Relaxed crystal structures

Cu2MnVS4 (Pm), relaxed in r2SCAN:
{"group": "Pm", "cell": {"a": 6.424, "b": 3.44, "c": 6.533, "beta": 112.82}, "sites": [["Mn", "1a", 0, 0, 0], ["V", "1b", 0.4703, 0.5, 0.0408], ["Cu", "1a", 0.0889, 0, 0.4302], ["Cu", "1b", 0.6059, 0.5, 0.4812], ["S", "1a", 0.2441, 0, 0.8008], ["S", "1b", 0.729, 0.5, 0.8445], ["S", "1a", 0.7061, 0, 0.3014], ["S", "1b", 0.2172, 0.5, 0.2655]]}
